Relaxed structures from a DFT study of Cp adsorbed on Hf/N-terminated HfN(100)

They can include metastable forms and reference structures, such as a clean host or a free molecule. Learned potentials proposed many of the starting structures, and made any amorphous part.

A slab (C5H5Hf40N40), relaxed in rev-vdW-DF2 with the first 40 atoms held:
90
Lattice="10.1277 0 0 0 10.1277 0 0 0 22.5" pbc="T T F"
N 0.01 0 6
Hf 5.074 0 6
N 3.048 1.013 6
Hf 8.112 1.013 6
Hf 1.023 2.026 6
N 6.087 2.026 6
Hf 4.061 3.038 6
N 9.125 3.038 6
N 2.035 4.051 6
Hf 7.099 4.051 6
Hf 0.01 5.064 6
N 5.074 5.064 6
Hf 3.048 6.077 6
N 8.112 6.077 6
N 1.023 7.089 6
Hf 6.087 7.089 6
N 4.061 8.102 6
Hf 9.125 8.102 6
Hf 2.035 9.115 6
N 7.099 9.115 6
Hf 0.01 0 8.265
N 5.074 0 8.265
Hf 3.048 1.013 8.265
N 8.112 1.013 8.265
N 1.023 2.026 8.265
Hf 6.087 2.026 8.265
N 4.061 3.038 8.265
Hf 9.125 3.038 8.265
Hf 2.035 4.051 8.265
N 7.099 4.051 8.265
N 0.01 5.064 8.265
Hf 5.074 5.064 8.265
N 3.048 6.077 8.265
Hf 8.112 6.077 8.265
Hf 1.023 7.089 8.265
N 6.087 7.089 8.265
Hf 4.061 8.102 8.265
N 9.125 8.102 8.265
N 2.035 9.115 8.265
Hf 7.099 9.115 8.265
Hf 5.072 0 10.482
Hf 8.107 1.014 10.534
Hf 1.026 2.024 10.534
Hf 4.059 3.032 10.533
Hf 7.099 4.048 10.534
Hf 0.01 5.064 10.534
Hf 3.049 6.08 10.534
Hf 6.087 7.095 10.534
Hf 9.123 8.102 10.534
Hf 2.042 9.114 10.532
N 0.011 0 10.566
N 3.05 1.01 10.574
N 6.083 2.024 10.573
N 9.123 3.035 10.56
N 2.039 4.049 10.561
N 5.074 5.063 10.566
N 8.108 6.079 10.558
N 1.025 7.093 10.559
N 4.063 8.104 10.573
N 7.097 9.117 10.573
N 5.079 0 12.642
Hf 9.117 3.041 12.716
Hf 2.032 4.044 12.716
Hf 5.074 5.064 12.718
Hf 8.115 6.084 12.714
Hf 1.028 7.086 12.714
Hf 0.009 10.127 12.718
Hf 3.077 0.999 12.771
N 8.122 1.015 12.832
Hf 6.074 1.997 12.76
N 4.057 3.048 12.83
N 6.087 7.078 12.83
Hf 4.076 8.13 12.769
N 2.024 9.113 12.828
Hf 7.072 9.128 12.758
N 1.027 2.022 12.857
N 7.096 4.048 12.858
N 0.01 5.063 12.856
N 3.049 6.081 12.857
N 9.122 8.103 12.858
C 3.91 0.417 15.336
C 4.289 9.168 15.345
C 6.207 0.308 15.43
C 5.101 1.196 15.39
C 5.708 9.107 15.404
H 2.9 0.79 15.536
H 5.139 2.276 15.545
H 6.295 8.198 15.546
H 3.607 8.332 15.53
H 7.25 0.596 15.568

A slab (C5H5Hf40N40), relaxed in rev-vdW-DF2 with the first 40 atoms held:
90
Lattice="10.1277 0 0 0 10.1277 0 0 0 22.5" pbc="T T F"
N 0.01 0 6
Hf 5.074 0 6
N 3.048 1.013 6
Hf 8.112 1.013 6
Hf 1.023 2.026 6
N 6.087 2.026 6
Hf 4.061 3.038 6
N 9.125 3.038 6
N 2.035 4.051 6
Hf 7.099 4.051 6
Hf 0.01 5.064 6
N 5.074 5.064 6
Hf 3.048 6.077 6
N 8.112 6.077 6
N 1.023 7.089 6
Hf 6.087 7.089 6
N 4.061 8.102 6
Hf 9.125 8.102 6
Hf 2.035 9.115 6
N 7.099 9.115 6
Hf 0.01 0 8.265
N 5.074 0 8.265
Hf 3.048 1.013 8.265
N 8.112 1.013 8.265
N 1.023 2.026 8.265
Hf 6.087 2.026 8.265
N 4.061 3.038 8.265
Hf 9.125 3.038 8.265
Hf 2.035 4.051 8.265
N 7.099 4.051 8.265
N 0.01 5.064 8.265
Hf 5.074 5.064 8.265
N 3.048 6.077 8.265
Hf 8.112 6.077 8.265
Hf 1.023 7.089 8.265
N 6.087 7.089 8.265
Hf 4.061 8.102 8.265
N 9.125 8.102 8.265
N 2.035 9.115 8.265
Hf 7.099 9.115 8.265
Hf 5.094 0.035 10.527
Hf 8.079 1.032 10.528
Hf 1.024 2.025 10.525
Hf 4.096 3.018 10.526
Hf 7.08 4.017 10.528
Hf 0.002 5.067 10.529
Hf 3.047 6.068 10.529
N 1.024 7.09 10.539
Hf 6.087 7.089 10.525
Hf 9.128 8.111 10.53
Hf 2.045 9.113 10.53
N 0.004 0.008 10.565
N 3.048 1.011 10.561
N 6.088 2.025 10.616
N 9.125 3.039 10.559
N 2.044 4.043 10.562
N 5.072 5.064 10.56
N 8.105 6.069 10.563
N 4.069 8.109 10.564
N 7.101 9.114 10.56
Hf 3.075 1.02 12.713
Hf 9.11 3.037 12.705
Hf 2.019 4.062 12.706
Hf 5.079 5.04 12.71
Hf 8.123 6.094 12.707
Hf 1.022 7.088 12.701
Hf 4.05 8.085 12.707
Hf 7.096 9.132 12.707
Hf 0.029 10.117 12.709
N 8.112 1.013 12.783
N 1.024 2.026 12.847
N 4.06 3.04 12.766
N 7.101 4.051 12.777
N 6.086 7.089 12.847
N 5.073 10.126 12.771
N 0.005 5.058 12.857
N 3.054 6.072 12.856
N 9.12 8.107 12.856
N 2.042 9.12 12.855
Hf 6.084 2.026 13.315
H 3.845 1.499 15.525
C 4.907 1.744 15.471
C 5.463 3.063 15.498
H 4.894 3.992 15.544
C 5.99 0.819 15.559
C 7.193 1.559 15.643
C 6.875 2.935 15.604
H 7.586 3.758 15.639
H 5.896 9.863 15.593
H 8.195 1.138 15.682
